Relaxed point defects in Mg2Zr6N9 (Cmcm)

Each is one defect in a periodic cell, named by the atoms that it adds and removes. Nearby atoms may have rearranged, and its site needn't be the most stable one. Unless it was free, the lattice is the bulk crystal's, which may come from another functional.

One interstitial He atom (HeMg8N36Zr24), relaxed in r2SCAN with the lattice free:
69
Lattice="-1.5849 -5.2928 0.0004 -6.3423 0.0008 0 15.8557 -0.0004 -24.1161" pbc="T T T"
N 9.514 -3.911 -23.43
N 12.685 -3.911 -23.432
Mg 11.1 -2.389 -22.791
Mg 14.27 -2.389 -22.791
N 9.514 -0.902 -22.053
N 12.683 -0.903 -22.051
Zr 6.343 -4.758 -21.345
Zr 9.515 -4.758 -21.346
N 7.928 -3.345 -20.725
N 11.1 -3.345 -20.726
Zr 6.343 -1.988 -19.911
Zr 9.514 -1.99 -19.911
N 7.929 -0.48 -19.431
N 11.099 -0.481 -19.43
Zr 4.757 -4.618 -18.098
Zr 7.928 -4.618 -18.099
N 6.343 -3.079 -18.098
N 9.514 -3.079 -18.098
N 4.758 -0.48 -16.765
N 7.928 -0.48 -16.766
Zr 6.343 -1.989 -16.286
Zr 9.514 -1.989 -16.285
N 4.757 -3.344 -15.47
N 7.928 -3.344 -15.469
Zr 3.172 -4.757 -14.851
Zr 6.344 -4.757 -14.85
N 3.17 -0.901 -14.146
N 6.343 -0.901 -14.143
Mg 4.756 -2.386 -13.405
Mg 7.929 -2.387 -13.405
N 3.172 -3.909 -12.764
N 6.343 -3.909 -12.766
Zr 3.171 -0.007 -12.08
Zr 6.342 -0.007 -12.082
N 1.587 -1.393 -11.402
N 4.755 -1.398 -11.416
Mg 0.002 -2.916 -10.767
Mg 3.17 -2.919 -10.759
N 1.585 -4.401 -10.026
N 4.759 -4.399 -10.021
Zr 1.587 -0.542 -9.309
Zr 4.755 -0.549 -9.313
N 0.002 -1.977 -8.727
N 3.169 -1.964 -8.689
Zr -1.566 -3.298 -7.887
Zr 1.568 -3.294 -7.878
N 3.163 -4.871 -7.427
N 0.007 -4.805 -7.394
He -3.18 -3.361 -6.033
N -1.514 -2.181 -6.041
N 1.513 -2.159 -6.04
Zr -0.009 -0.656 -6.041
Zr 3.176 -0.65 -6.041
N -3.179 -4.876 -4.651
N 0.007 -4.807 -4.686
Zr -1.565 -3.301 -4.193
Zr 1.568 -3.297 -4.202
N -3.173 -1.968 -3.39
N 0.003 -1.981 -3.352
Zr -1.588 -0.552 -2.767
Zr 1.587 -0.545 -2.771
N -4.758 -4.404 -2.054
N -1.583 -4.401 -2.059
Mg -6.341 -2.919 -1.313
Mg -3.172 -2.922 -1.321
N -4.756 -1.396 -0.678
N -1.587 -1.4 -0.664
Zr -6.343 -0.008 0.001
Zr -3.171 -0.009 -0.001
